Relaxed surfaces of NdCsTi2O6 (P4/mmm)

Miller indices refer to the conventional cell with roughly a = 3.8 Å, c = 11.1 Å. A slab's termination, or an adsorbate's site, needn't be the most stable one. Unless it was free, the lattice is the bulk crystal's, which may come from another functional.

A (001) slab (1 Cs, 1 Nd, 6 O and 2 Ti atoms), relaxed in r2SCAN with the first 4 atoms held:
10
Lattice="3.8151 0 0 0 3.8151 0 0 0 25.6929" pbc="T T F"
Nd 1.908 1.908 12.021
O 1.908 0 13.522
O 0 1.908 13.522
Ti 0 0 14.186
O 0 0 8.294
Ti 0 0 9.903
O 1.908 0 10.672
O 0 1.908 10.672
O 0 0 15.917
Cs 1.908 1.908 16.962
